Relaxed point defects in ZnIn2GeN4 (Pmn21)

Each is one defect in a periodic cell, named by the atoms that it adds and removes. Nearby atoms may have rearranged, and its site needn't be the most stable one. Unless it was free, the lattice is the bulk crystal's, which may come from another functional.

Ge in place of one N atom (Ge9In16N31Zn8, charge -1), loosely relaxed in r2SCAN:
64
Lattice="6.7436 5.8126 -5.4572 6.7436 -5.8126 -5.4572 -6.7436 5.8126 -5.4572" pbc="T T T"
Ge 6.693 4.748 -13.661
Zn 3.367 4.944 -13.549
N 5.108 3.935 -13.078
N 8.299 3.903 -13.12
N 3.375 6.823 -12.812
In 8.437 3.914 -10.968
Ge 3.394 6.838 -10.959
Ge 3.384 0.948 -10.944
Zn 6.729 0.911 -10.915
Ge 10.133 0.985 -10.898
In 5.067 3.898 -10.93
In 1.698 9.729 -10.904
In 1.692 3.945 -10.762
N 1.765 1.774 -10.467
N 8.53 1.845 -10.375
N 4.929 1.838 -10.324
N 3.446 5.108 -10.307
N 1.801 7.653 -10.345
N 10.156 -0.699 -10.106
N 6.758 4.85 -10.07
N -0.088 4.96 -10.126
N -0.019 10.654 -10.069
N 6.73 -0.894 -9.981
In 1.651 1.582 -8.281
Zn 3.692 5.062 -8.284
In -1.75 7.723 -8.251
Zn 3.381 -1.004 -8.196
In -1.626 1.906 -8.173
In 4.997 1.888 -8.163
In 8.41 1.902 -8.218
Ge 6.804 4.819 -8.204
Ge -0.16 4.923 -8.233
In 1.667 7.61 -8.184
Ge 6.735 -0.937 -8.122
Ge 1.81 3.949 -7.659
N 5.174 -1.85 -7.612
N -1.697 3.996 -7.637
N 5.263 3.956 -7.624
N 8.35 3.961 -7.606
N 8.314 -1.811 -7.532
N -0.059 0.627 -7.458
N 6.729 0.815 -7.497
N -0.106 6.656 -7.496
N 3.389 0.792 -7.307
N -3.36 6.715 -7.342
N 3.44 6.843 -7.312
Zn 6.699 -4.933 -5.471
In 5.015 -1.893 -5.472
Zn 6.721 0.973 -5.486
In -1.654 3.962 -5.478
In 4.992 3.962 -5.49
Zn 0.032 0.906 -5.437
Ge 3.332 0.951 -5.446
In 1.715 3.893 -5.2
N 4.972 -3.956 -4.872
N -1.761 1.88 -4.919
N 4.905 1.876 -4.942
N 3.344 -0.786 -4.762
N -3.363 5.037 -4.762
N 1.784 1.773 -4.74
In -1.625 1.927 -2.766
Zn 3.319 -0.926 -2.746
In 1.666 1.897 -2.586
N -0.022 0.729 -2.039

Ge in place of one N atom (Ge9In16N31Zn8, charge +2, atomic moments summing to 2.1 μB), loosely relaxed in r2SCAN:
64
Lattice="6.7436 5.8126 -5.4572 6.7436 -5.8126 -5.4572 -6.7436 5.8126 -5.4572" pbc="T T T"
Ge 6.692 4.765 -13.641
Zn 3.38 4.926 -13.551
N 5.115 3.947 -13.052
N 8.291 3.933 -13.078
N 3.347 6.773 -12.783
Ge 3.385 0.95 -10.925
Zn 6.716 0.909 -10.892
Ge 10.098 0.976 -10.899
In 1.674 3.937 -10.885
In 5.054 3.892 -10.908
In 8.415 3.91 -10.924
Ge 3.351 6.821 -10.928
In 1.678 9.729 -10.895
N 1.757 1.814 -10.429
N 8.508 1.827 -10.363
N 4.93 1.834 -10.325
N 3.381 5.071 -10.256
N 1.768 7.65 -10.333
N 3.347 -0.764 -10.196
N 10.156 -0.728 -10.141
N -0.077 4.911 -10.105
N 6.732 4.86 -10.053
N 6.69 -0.912 -9.999
N -0.02 10.671 -10.044
In 1.663 1.494 -8.314
Ge -0.289 4.963 -8.265
Zn 3.775 5.091 -8.305
Zn 3.356 -0.997 -8.177
In -1.69 1.863 -8.183
In 5.031 1.864 -8.172
In 8.395 1.874 -8.201
Ge 6.785 4.811 -8.194
In -1.763 7.738 -8.215
In 1.649 7.668 -8.184
Ge 6.69 -0.953 -8.127
N 5.129 -1.854 -7.599
N 8.293 -1.852 -7.618
N 5.226 3.933 -7.607
N 8.328 3.94 -7.598
N -1.696 3.955 -7.611
Ge 1.804 3.973 -7.587
N -0.063 0.68 -7.459
N 6.722 0.777 -7.469
N -0.086 6.622 -7.479
N 3.381 0.845 -7.299
N -3.371 6.704 -7.325
N 3.378 6.776 -7.321
Zn 6.67 -4.939 -5.459
In 4.982 -1.917 -5.464
Zn 6.721 0.966 -5.464
In 5.03 3.929 -5.462
Zn -0.02 0.898 -5.431
Ge 3.341 0.948 -5.431
In -1.716 3.932 -5.437
In 1.716 3.879 -4.99
N 4.936 -3.974 -4.88
N -1.802 1.852 -4.894
N 4.912 1.85 -4.901
N 1.76 1.771 -4.787
N 3.341 -0.78 -4.74
Zn 3.285 -0.93 -2.729
In -1.657 1.919 -2.742
In 1.639 1.83 -2.6
N -0.053 0.715 -2.017

Ge in place of one N atom (Ge9In16N31Zn8, charge +4, atomic moments summing to 0.7 μB), loosely relaxed in r2SCAN:
64
Lattice="6.7436 5.8126 -5.4572 6.7436 -5.8126 -5.4572 -6.7436 5.8126 -5.4572" pbc="T T T"
N 6.743 4.87 -15.461
Zn 3.339 4.829 -13.567
Ge 6.745 4.786 -13.597
N 5.156 3.924 -13.055
N 8.338 3.924 -13.063
N 3.373 6.668 -12.745
Zn 0 0.888 -10.879
Ge 10.149 0.949 -10.937
Ge 3.344 0.953 -10.929
In 1.599 3.879 -10.866
In 5.015 3.98 -10.903
In 8.474 3.978 -10.91
Ge 3.308 6.745 -10.892
In 1.766 9.832 -10.765
Zn 6.742 0.931 -10.546
N 8.542 1.849 -10.498
N 4.947 1.853 -10.484
N 1.783 1.81 -10.3
N 1.652 7.622 -10.338
N 3.27 5.015 -10.165
Ge -0.011 6.436 -10.238
N 3.436 -0.737 -10.139
N 10.066 -0.741 -10.143
N 6.746 4.84 -10.019
In 4.883 1.818 -8.355
In 8.621 1.812 -8.376
N 0 6.399 -8.278
Ge 6.748 -0.996 -8.169
Ge 6.745 4.803 -8.16
Zn 3.418 -0.981 -8.106
In -1.656 1.761 -8.138
In 1.663 1.761 -8.136
Ge 0.004 4.542 -8.099
Zn -3.365 4.82 -8.138
Zn 3.374 4.819 -8.14
In 1.737 7.678 -8.057
In -1.737 7.679 -8.049
N 6.75 0.85 -7.814
N 5.193 -1.879 -7.566
N 8.304 -1.878 -7.566
N -1.613 3.855 -7.553
N 1.62 3.855 -7.551
N 5.242 3.818 -7.508
N 8.242 3.809 -7.501
N 0.003 0.679 -7.403
N 3.376 0.856 -7.282
N -3.407 6.647 -7.325
N 3.41 6.65 -7.333
Zn 6.782 2.397 -6.58
In 5.146 -1.932 -5.41
Zn 0.001 0.881 -5.391
Ge 3.43 0.93 -5.428
In -1.704 3.859 -5.381
In 1.713 3.859 -5.379
In 4.988 4.004 -5.321
N 5.078 1.807 -4.865
N 4.961 -4.001 -4.845
N -1.863 1.789 -4.848
N 1.858 1.788 -4.845
N 3.471 -0.803 -4.706
N 0.004 4.822 -4.597
In -1.649 1.843 -2.699
In 1.653 1.843 -2.695
N 0.002 0.698 -1.986

Ge in place of one N atom (Ge9In16N31Zn8, charge +6, atomic moments summing to 0.6 μB), loosely relaxed in r2SCAN:
64
Lattice="6.7436 5.8126 -5.4572 6.7436 -5.8126 -5.4572 -6.7436 5.8126 -5.4572" pbc="T T T"
N 6.827 4.997 -15.424
Ge 6.697 4.733 -13.543
Zn 3.455 5.014 -13.521
N 8.347 3.963 -13.082
N 5.129 3.958 -13.021
N 3.367 6.852 -12.752
Ge 3.507 1 -11.122
In 1.683 9.703 -10.951
Zn 6.74 0.981 -10.868
Ge 10.085 1.04 -10.874
In 4.996 3.916 -10.87
In 8.405 3.906 -10.928
In 1.698 3.984 -10.899
Ge 3.306 6.844 -10.892
N 1.81 1.857 -10.788
N 4.953 1.86 -10.362
N 8.507 1.864 -10.326
N 1.726 7.676 -10.325
N 3.332 -0.684 -10.243
N 3.342 5.102 -10.188
N 10.254 -0.65 -10.115
N 6.721 4.834 -10.065
N 6.67 -0.81 -9.958
N -0.018 4.938 -10.033
In 1.706 0.706 -9.07
In -1.663 7.754 -8.29
Zn 3.432 -1.108 -8.158
In -1.65 1.851 -8.187
In 4.931 1.917 -8.196
In 8.355 1.876 -8.179
Ge 6.702 4.808 -8.209
Ge -0.088 4.987 -8.235
Zn 3.669 5.082 -8.242
In 1.678 7.69 -8.188
Ge 6.652 -0.87 -8.099
N 8.306 -1.762 -7.683
N 5.153 3.962 -7.602
N 8.267 3.958 -7.617
N 5.135 -1.818 -7.538
N 0.093 0.761 -7.461
N -3.296 6.701 -7.508
N 6.626 0.845 -7.44
N 3.04 1.203 -7.362
N -0.028 6.595 -7.444
N 3.332 6.747 -7.281
N -0.472 3.49 -7.248
Ge 1.249 2.286 -6.946
Zn 6.514 -4.869 -5.601
Ge 3.339 1.041 -5.468
Zn 6.706 0.994 -5.454
In 5.079 4.004 -5.469
In 5.006 -1.838 -5.407
In -1.638 3.938 -5.379
Zn -0.248 0.833 -5.243
N 1.661 1.95 -5.025
N 4.898 1.92 -4.957
N 4.922 -3.886 -4.853
N 3.312 -0.692 -4.83
N -1.877 1.896 -4.841
In 1.763 4.109 -4.76
Zn 2.96 -0.778 -2.905
In -1.736 1.943 -2.694
In 1.602 1.91 -2.473
N -0.091 0.741 -2.108

Ge in place of one Zn atom (Ge9In16N32Zn7, charge +2), relaxed in r2SCAN:
64
Lattice="6.7436 5.8126 -5.4572 6.7436 -5.8126 -5.4572 -6.7436 5.8126 -5.4572" pbc="T T T"
N 6.741 4.981 -15.571
Zn 3.37 4.899 -13.635
Ge 6.742 4.852 -13.629
N 5.172 3.967 -13.105
N 8.312 3.967 -13.105
N 3.372 6.745 -12.788
Ge -0.002 0.89 -10.907
Ge 3.352 0.946 -10.939
Zn 6.743 0.915 -10.904
Ge 10.132 0.947 -10.94
In 5.049 3.946 -10.925
In 8.434 3.946 -10.925
In 1.679 3.956 -10.922
Ge 3.366 6.785 -10.916
In 1.724 9.698 -10.916
N 1.636 1.779 -10.377
N 4.884 1.866 -10.352
N 8.599 1.866 -10.353
N 1.783 7.649 -10.333
N 3.365 5.045 -10.224
N -0.002 4.885 -10.051
N 6.742 4.897 -10.022
Ge 6.742 -0.974 -8.19
Zn 3.371 -0.914 -8.177
In 5.064 1.871 -8.191
In 8.419 1.871 -8.191
Ge -0.001 4.836 -8.184
Ge 6.742 4.786 -8.161
Zn 3.375 4.893 -8.191
In -1.673 7.681 -8.169
In 1.67 7.681 -8.17
In -1.674 1.894 -8.135
In 1.672 1.894 -8.135
N 5.164 -1.852 -7.618
N 8.32 -1.852 -7.619
N -1.59 3.97 -7.626
N 1.587 3.97 -7.625
N 5.156 3.956 -7.608
N 8.328 3.956 -7.608
N -0.001 0.759 -7.486
N 6.742 0.756 -7.491
N -0.002 6.561 -7.469
N 3.368 0.932 -7.33
N -3.397 6.743 -7.337
N 3.394 6.744 -7.338
In 5.061 -1.856 -5.465
Zn 6.741 0.916 -5.455
Ge 3.374 0.972 -5.458
In -1.694 3.939 -5.456
In 1.691 3.939 -5.456
In 5.015 3.885 -5.459
Zn -0.002 0.919 -5.446
N 5.103 -4.034 -4.92
N -1.79 1.845 -4.893
N 1.786 1.845 -4.893
N 4.957 1.837 -4.875
N 3.375 -0.768 -4.767
N -3.389 5.053 -4.755
N 3.386 5.054 -4.756
N -0.001 4.89 -4.6
Zn 3.365 -0.92 -2.734
In -1.688 1.901 -2.749
In 1.686 1.901 -2.749
N -0.001 0.737 -1.9

Ge in place of one In atom (Ge9In15N32Zn8, charge +1), relaxed in r2SCAN:
64
Lattice="6.7436 5.8126 -5.4572 6.7436 -5.8126 -5.4572 -6.7436 5.8126 -5.4572" pbc="T T T"
Zn 3.369 4.884 -13.617
Ge 6.808 4.851 -13.645
N 5.215 4.002 -13.061
N 8.347 3.957 -13.042
N 3.394 6.732 -12.769
Zn -0.015 0.915 -10.854
Zn 6.752 0.895 -10.883
Ge 10.106 0.966 -10.895
In 5.057 3.937 -10.896
In 8.433 3.92 -10.872
Zn -0.011 6.716 -10.885
Ge 3.371 6.777 -10.896
In 1.708 9.734 -10.913
Ge 3.387 0.977 -10.83
In 1.691 3.908 -10.849
N 8.53 1.839 -10.323
N 4.973 1.852 -10.321
N 1.787 7.652 -10.337
N 3.374 -0.763 -10.185
N 3.369 5.043 -10.19
N 1.812 1.839 -10.079
N -0.013 4.861 -10.041
N 6.743 4.905 -10.041
N 0.019 10.689 -10.047
Ge 6.738 -0.988 -8.158
Zn 3.354 -0.905 -8.16
In -1.664 1.886 -8.166
Ge 1.679 1.876 -8.155
In 5.054 1.895 -8.163
In 8.417 1.867 -8.156
Ge -0.025 4.771 -8.185
Ge 6.748 4.845 -8.163
Zn -3.383 4.93 -8.157
Zn 3.404 4.865 -8.168
In 1.674 7.68 -8.17
In -1.661 7.688 -8.148
N 1.547 3.733 -7.652
N 8.316 -1.856 -7.554
N 5.135 -1.837 -7.604
N 0.17 0.862 -7.561
N -1.613 3.96 -7.594
N 5.175 3.963 -7.588
N 8.332 3.966 -7.617
N 6.714 0.751 -7.466
N 0.022 6.5 -7.468
N 3.207 1.065 -7.372
N 3.358 6.704 -7.311
N -3.387 6.788 -7.247
In 5.025 -1.882 -5.441
Zn 0.013 0.938 -5.437
Ge 3.322 1.008 -5.446
In -1.699 3.921 -5.425
In 1.696 3.909 -5.45
In 5.054 3.932 -5.424
N 4.94 -3.966 -4.868
N -1.785 1.831 -4.877
N 4.924 1.843 -4.88
N 3.36 -0.725 -4.765
N 1.767 1.855 -4.842
N 3.359 5.041 -4.744
N 0.01 4.857 -4.576
In -1.686 1.873 -2.7
In 1.664 1.889 -2.697
N 0.001 0.762 -1.976

In in place of one N atom (Ge8In17N31Zn8, charge +2), loosely relaxed in r2SCAN:
64
Lattice="6.7436 5.8126 -5.4572 6.7436 -5.8126 -5.4572 -6.7436 5.8126 -5.4572" pbc="T T T"
N 6.742 4.88 -15.465
Zn 3.429 4.907 -13.676
Ge 6.749 4.626 -13.585
N 5.105 3.817 -13.127
N 8.39 3.803 -13.132
N 3.519 6.767 -12.846
Ge 3.39 0.948 -10.958
In 8.434 3.847 -10.963
In 5.044 3.85 -10.961
In 1.703 4.045 -10.981
Ge 3.443 6.779 -10.964
Zn 6.738 0.928 -10.922
Ge 10.088 0.948 -10.942
In 1.706 9.712 -10.861
N 1.787 1.891 -10.534
N 1.836 7.609 -10.418
N 4.935 1.809 -10.337
N 8.538 1.808 -10.331
N 3.43 5.056 -10.26
N -0.002 4.9 -10.074
N 6.739 4.677 -9.971
In -1.709 2.121 -8.392
In 1.746 2.168 -8.439
Ge 6.739 -0.947 -8.252
In -1.699 7.588 -8.266
In 1.692 7.575 -8.264
Zn 3.312 -0.906 -8.223
In 5.028 1.833 -8.18
In 8.457 1.837 -8.175
Ge -0.005 4.889 -8.202
Zn 3.457 4.915 -8.22
Ge 6.742 4.646 -8.09
N 8.334 -1.77 -7.668
N -1.635 4.111 -7.652
N 5.146 -1.757 -7.647
N 5.126 3.896 -7.558
N 8.357 3.9 -7.555
N 1.632 4.128 -7.647
N 6.741 0.763 -7.517
N -0.008 6.596 -7.494
N 3.21 0.959 -7.397
N -3.384 6.705 -7.361
N 3.374 6.704 -7.343
In 0.083 0.958 -6.713
Zn 6.734 -4.92 -5.476
In 5.032 -1.781 -5.498
Zn 6.736 0.92 -5.5
Ge 3.29 0.963 -5.513
In -1.697 3.948 -5.497
In 1.687 3.95 -5.494
In 5.033 3.904 -5.407
N 4.945 -3.928 -5.045
N 4.888 1.801 -4.962
N -1.722 1.842 -4.887
N 1.676 1.819 -4.928
N 3.303 -0.756 -4.806
N -3.376 5.049 -4.778
N 3.368 5.044 -4.772
N -0.006 4.883 -4.649
Zn -0.051 0.825 -4.287
Zn 3.29 -0.907 -2.767
In -1.765 1.997 -2.576
In 1.736 1.976 -2.594
N -0.012 0.716 -2.175

In in place of one N atom (Ge8In17N31Zn8, charge +4), loosely relaxed in r2SCAN:
64
Lattice="6.7436 5.8126 -5.4572 6.7436 -5.8126 -5.4572 -6.7436 5.8126 -5.4572" pbc="T T T"
N 6.797 4.963 -15.439
Ge 6.644 4.751 -13.548
Zn 3.457 4.976 -13.518
N 8.3 3.973 -13.059
N 5.112 3.912 -13.017
N 3.355 6.788 -12.748
Ge 3.476 1.024 -11.08
In 1.677 9.714 -10.951
Zn 6.751 0.95 -10.893
Ge 10.104 1.028 -10.892
In 5.025 3.928 -10.859
In 8.419 3.918 -10.89
In 1.691 3.982 -10.913
Zn -0.01 6.766 -10.885
Ge 3.344 6.833 -10.892
N 1.804 1.871 -10.682
N 4.972 1.862 -10.359
N 8.518 1.848 -10.327
N 1.765 7.679 -10.322
N 3.277 -0.645 -10.168
N 3.354 5.089 -10.189
N 10.25 -0.665 -10.125
N 6.732 4.896 -10.077
N 6.623 -0.853 -9.981
N -0.002 4.898 -10.018
In 1.688 0.671 -8.993
In -1.697 1.882 -8.178
In 5.001 1.895 -8.199
In 8.383 1.875 -8.169
Ge 6.752 4.824 -8.219
Ge -0.159 4.863 -8.179
Zn 3.662 5.065 -8.237
In -1.642 7.681 -8.25
In 1.667 7.682 -8.176
Zn 3.429 -1.043 -8.062
Ge 6.637 -0.905 -8.104
N 8.285 -1.807 -7.696
N -1.675 3.964 -7.588
N 5.185 3.957 -7.613
N 8.315 3.966 -7.632
N 5.129 -1.845 -7.531
N 0.051 0.791 -7.503
N 0.014 6.542 -7.453
N -3.314 6.712 -7.456
N 6.673 0.811 -7.435
N 3.183 1.114 -7.354
N 3.358 6.757 -7.303
In 1.547 2.736 -7.165
Zn 6.55 -4.868 -5.586
In 5.08 3.968 -5.465
In 5.025 -1.86 -5.383
Zn -0.075 0.921 -5.391
Ge 3.356 1.01 -5.443
In -1.751 3.967 -5.422
N 4.931 -3.919 -4.869
N -1.819 1.893 -4.883
N 1.752 1.934 -4.91
N 4.937 1.888 -4.932
N 3.335 -0.714 -4.795
In 1.751 4.097 -4.685
Zn 3.308 -0.942 -2.774
In -1.701 1.927 -2.735
In 1.644 1.844 -2.585
N -0.066 0.74 -2.087

In in place of one N atom (Ge8In17N31Zn8, charge -2), relaxed in r2SCAN:
64
Lattice="6.7436 5.8126 -5.4572 6.7436 -5.8126 -5.4572 -6.7436 5.8126 -5.4572" pbc="T T T"
Ge 6.659 4.699 -13.668
Zn 3.371 4.978 -13.514
N 5.07 3.911 -13.08
N 8.282 3.867 -13.149
N 3.388 6.872 -12.83
Ge 3.389 0.933 -10.959
In 8.433 3.91 -11.004
Ge 3.407 6.867 -10.982
Zn 6.722 0.921 -10.919
Ge 10.139 1.003 -10.886
In 5.07 3.885 -10.936
In 1.69 9.73 -10.901
In 1.694 3.948 -10.694
N 1.748 1.735 -10.545
N 8.527 1.854 -10.382
N 1.806 7.655 -10.352
N 4.919 1.832 -10.319
N 3.478 5.139 -10.341
N 10.168 -0.664 -10.064
N 6.767 4.839 -10.082
N -0.113 4.993 -10.139
N -0.045 10.628 -10.077
N 6.725 -0.869 -9.956
In 1.609 1.478 -8.331
Zn 3.817 5.137 -8.32
In -1.78 7.724 -8.289
Zn 3.381 -1.043 -8.205
In -1.574 1.931 -8.165
In 4.939 1.907 -8.156
In 8.406 1.917 -8.228
Ge 6.841 4.823 -8.219
Ge -0.19 4.945 -8.225
In 1.665 7.562 -8.192
Ge 6.728 -0.904 -8.098
In 1.897 3.887 -7.654
N 5.182 -1.84 -7.604
N -1.745 4.017 -7.644
N 5.323 3.958 -7.631
N 8.368 3.967 -7.6
N 8.311 -1.78 -7.502
N 6.712 0.857 -7.505
N -0.145 6.697 -7.496
N -0.091 0.553 -7.436
N -3.354 6.704 -7.354
N 3.378 0.732 -7.306
N 3.47 6.89 -7.301
Zn 6.669 -4.952 -5.481
In 5.011 -1.885 -5.468
Ge 3.303 0.945 -5.452
Zn 6.713 0.99 -5.5
In -1.631 3.977 -5.496
In 4.943 3.97 -5.521
Zn 0.044 0.907 -5.434
In 1.719 3.89 -5.115
N 4.88 1.882 -4.972
N 4.981 -3.945 -4.864
N -1.749 1.901 -4.927
N 3.326 -0.795 -4.773
N -3.36 5.025 -4.765
N 1.775 1.751 -4.68
Zn 3.303 -0.922 -2.765
In -1.601 1.956 -2.781
In 1.663 1.911 -2.52
N -0.032 0.727 -2.048

In in place of one N atom (Ge8In17N31Zn8, charge +3, atomic moments summing to 0.7 μB), loosely relaxed in r2SCAN:
64
Lattice="6.7436 5.8126 -5.4572 6.7436 -5.8126 -5.4572 -6.7436 5.8126 -5.4572" pbc="T T T"
N 6.766 4.938 -15.448
Ge 6.591 4.69 -13.568
Zn 3.419 4.947 -13.5
N 8.277 3.947 -13.073
N 5.068 3.838 -13.02
N 3.353 6.776 -12.741
Ge 3.436 1.013 -11.021
Zn 6.745 0.934 -10.913
Ge 10.114 1.034 -10.876
In 5.023 3.923 -10.863
In 8.4 3.925 -10.909
In 1.666 3.988 -10.908
Ge 3.345 6.837 -10.889
In 1.664 9.726 -10.93
N 1.797 1.88 -10.57
N 4.966 1.85 -10.355
N 8.513 1.853 -10.336
N 1.759 7.678 -10.322
N 3.352 5.088 -10.179
N 3.271 -0.663 -10.149
N 10.242 -0.642 -10.077
N -0.041 4.926 -10.071
N 6.723 4.904 -10.072
N 6.641 -0.869 -9.99
In 1.591 0.767 -8.821
In -1.677 1.87 -8.155
In 5.042 1.881 -8.205
In 8.402 1.877 -8.175
Ge -0.142 4.797 -8.219
Ge 6.774 4.831 -8.216
Zn 3.716 5.103 -8.226
In -1.669 7.613 -8.24
In 1.659 7.653 -8.173
Zn 3.409 -1.044 -8.113
Ge 6.658 -0.918 -8.116
N 8.28 -1.821 -7.665
N 5.12 -1.828 -7.555
N -1.697 3.956 -7.601
N 5.221 3.95 -7.609
N 8.323 3.96 -7.62
N -0.052 0.657 -7.469
N 0.007 6.497 -7.473
N 6.699 0.801 -7.447
N 3.199 1.141 -7.357
In 2 3.16 -7.397
N -3.35 6.691 -7.398
N 3.384 6.786 -7.292
Zn 6.567 -4.873 -5.557
In 5.043 3.968 -5.457
In 4.999 -1.853 -5.407
Zn -0.022 0.944 -5.446
Ge 3.312 1.025 -5.445
Zn 6.715 0.972 -5.439
In -1.75 3.969 -5.438
N 4.939 -3.907 -4.858
N -1.813 1.891 -4.886
N 4.907 1.885 -4.928
N 3.314 -0.711 -4.805
N 1.733 1.895 -4.847
In 1.757 4.058 -4.787
Zn 3.302 -0.944 -2.774
In -1.676 1.939 -2.744
In 1.651 1.845 -2.613
N -0.056 0.741 -2.061

In in place of one N atom (Ge8In17N31Zn8, charge +1, atomic moments summing to 0.7 μB), loosely relaxed in r2SCAN:
64
Lattice="6.7436 5.8126 -5.4572 6.7436 -5.8126 -5.4572 -6.7436 5.8126 -5.4572" pbc="T T T"
Ge 6.757 4.641 -13.652
Zn 3.431 4.91 -13.668
N 8.389 3.796 -13.152
N 5.115 3.816 -13.148
N 3.52 6.776 -12.832
Ge 3.394 0.947 -10.958
In 5.055 3.863 -10.975
In 8.424 3.857 -10.975
In 1.704 4.042 -10.972
Zn 6.738 0.927 -10.919
Ge 10.084 0.946 -10.938
Ge 3.431 6.791 -10.943
In 1.721 9.699 -10.875
N 1.79 1.887 -10.542
N 1.805 7.597 -10.421
N 4.935 1.816 -10.341
N 8.538 1.814 -10.333
N 3.429 5.055 -10.261
N -0.001 4.898 -10.067
N -0.001 10.664 -10.08
N 6.739 4.667 -9.959
In -1.681 2.109 -8.392
In 1.706 2.143 -8.441
In -1.696 7.588 -8.268
In 1.693 7.573 -8.268
Zn 3.314 -0.903 -8.216
Ge 6.74 -0.943 -8.247
In 5.022 1.842 -8.185
In 8.462 1.845 -8.178
Ge -0.004 4.884 -8.194
Zn 3.451 4.911 -8.222
Ge 6.742 4.655 -8.094
N 8.333 -1.758 -7.651
N 5.15 -1.745 -7.629
N 5.122 3.902 -7.566
N 8.362 3.907 -7.565
N -1.635 4.107 -7.648
N 1.632 4.116 -7.646
N 6.741 0.774 -7.528
N -0.006 6.592 -7.491
N 3.21 0.965 -7.385
N -3.373 6.7 -7.355
N 3.364 6.694 -7.334
In 0.067 0.889 -6.743
Zn 6.735 -4.926 -5.495
In 5.032 -1.782 -5.488
Zn 6.734 0.918 -5.508
Ge 3.301 0.974 -5.494
In -1.697 3.93 -5.487
In 1.688 3.932 -5.486
In 5.018 3.891 -5.42
N 4.944 -3.931 -5.049
N 4.918 1.79 -4.963
N 3.304 -0.759 -4.808
N -1.814 1.883 -4.784
N 1.762 1.858 -4.836
N 3.365 5.046 -4.763
N -3.374 5.053 -4.771
N -0.006 4.885 -4.645
Zn -0.056 0.851 -4.339
Zn 3.295 -0.906 -2.77
In -1.779 2.003 -2.562
In 1.752 1.983 -2.593
N -0.012 0.726 -2.197

In in place of one N atom (Ge8In17N31Zn8, charge -1, atomic moments summing to 0.7 μB), loosely relaxed in r2SCAN:
64
Lattice="6.7436 5.8126 -5.4572 6.7436 -5.8126 -5.4572 -6.7436 5.8126 -5.4572" pbc="T T T"
Ge 6.675 4.744 -13.662
Zn 3.375 4.97 -13.505
N 5.096 3.947 -13.062
N 8.287 3.901 -13.131
N 3.377 6.847 -12.8
Ge 3.394 0.933 -10.977
In 8.428 3.916 -10.984
Ge 3.384 6.855 -10.952
Zn 6.719 0.914 -10.922
Ge 10.131 0.999 -10.888
In 5.058 3.883 -10.925
In 1.689 9.733 -10.906
In 1.664 3.929 -10.75
N 1.747 1.737 -10.561
N 8.523 1.85 -10.382
N 4.918 1.831 -10.323
N 3.431 5.113 -10.293
N 1.791 7.66 -10.342
N 6.752 4.85 -10.083
N -0.108 4.984 -10.138
N -0.034 10.643 -10.07
N 6.714 -0.879 -9.964
N 10.197 -0.653 -10.047
In 1.683 1.471 -8.387
Zn 3.888 5.141 -8.331
In -1.77 7.749 -8.277
Zn 3.384 -1.041 -8.206
In -1.619 1.911 -8.184
In 4.965 1.885 -8.159
In 8.407 1.903 -8.223
Ge 6.841 4.818 -8.221
Ge -0.192 4.947 -8.231
In 1.646 7.608 -8.186
Ge 6.718 -0.918 -8.106
N 5.17 -1.851 -7.603
In 1.914 3.896 -7.624
N 5.317 3.943 -7.625
N -1.723 3.994 -7.639
N 8.369 3.96 -7.606
N 8.308 -1.799 -7.535
N -0.049 0.635 -7.469
N 6.72 0.836 -7.497
N -0.142 6.692 -7.5
N -3.352 6.709 -7.37
N 3.394 0.736 -7.305
N 3.43 6.826 -7.316
Zn 6.661 -4.952 -5.489
In 4.998 -1.871 -5.466
Ge 3.305 0.954 -5.451
Zn 6.707 0.988 -5.492
In -1.645 3.958 -5.486
In 4.963 3.966 -5.503
Zn 0.033 0.913 -5.442
In 1.747 3.926 -5.07
N 4.881 1.884 -4.961
N 4.969 -3.938 -4.885
N -1.765 1.879 -4.912
N 3.32 -0.781 -4.764
N -3.363 5.031 -4.77
N 1.763 1.774 -4.718
Zn 3.316 -0.927 -2.76
In -1.621 1.948 -2.765
In 1.655 1.888 -2.552
N -0.042 0.719 -2.051

In in place of one Zn atom (Ge8In17N32Zn7, charge +1), loosely relaxed in r2SCAN:
64
Lattice="6.7436 5.8126 -5.4572 6.7436 -5.8126 -5.4572 -6.7436 5.8126 -5.4572" pbc="T T T"
Ge 6.742 4.807 -13.624
Zn 3.378 4.897 -13.641
N 5.157 3.954 -13.073
N 8.327 3.954 -13.072
N 3.357 6.734 -12.783
In -0.002 0.93 -10.888
Zn 6.742 0.915 -10.908
Ge 3.392 0.976 -10.916
Ge 10.091 0.976 -10.918
In 5.045 3.919 -10.912
In 8.439 3.919 -10.912
In 1.711 3.972 -10.919
Zn -0.002 6.72 -10.902
Ge 3.372 6.783 -10.917
In 1.723 9.69 -10.923
N 4.961 1.839 -10.348
N 8.523 1.839 -10.349
N 1.836 1.888 -10.307
N 1.792 7.636 -10.337
N 3.388 5.06 -10.208
N -0.002 4.864 -10.055
N 6.742 4.875 -10.071
N -0.002 10.605 -10.051
Ge 6.742 -0.982 -8.183
Zn 3.362 -0.916 -8.183
In 5.075 1.868 -8.187
In 8.408 1.868 -8.188
Ge -0.002 4.832 -8.185
Ge 6.742 4.809 -8.21
Zn -3.379 4.9 -8.178
Zn 3.376 4.899 -8.179
In -1.673 7.682 -8.176
In 1.671 7.682 -8.177
In -1.699 1.904 -8.123
In 1.695 1.904 -8.124
N 5.159 -1.852 -7.619
N 8.326 -1.852 -7.619
N -1.587 3.981 -7.611
N 1.584 3.98 -7.611
N 5.163 3.957 -7.623
N 8.321 3.958 -7.623
N 6.742 0.744 -7.475
N -0.002 0.75 -7.528
N -0.001 6.56 -7.483
N 3.383 0.922 -7.325
N -3.387 6.747 -7.324
N 3.384 6.747 -7.325
In 5.028 -1.84 -5.462
Zn -0.002 0.91 -5.464
Ge 3.368 0.971 -5.459
In -1.697 3.949 -5.452
In 1.693 3.949 -5.452
In 5.017 3.877 -5.466
N 4.948 1.824 -4.879
N -1.79 1.856 -4.922
N 1.786 1.855 -4.922
N 4.903 -3.925 -4.849
N 3.352 -0.752 -4.75
N -3.39 5.06 -4.76
N 3.386 5.06 -4.76
N -0.002 4.883 -4.592
In -1.701 1.9 -2.773
In 1.698 1.9 -2.772
N -0.002 0.762 -2.101
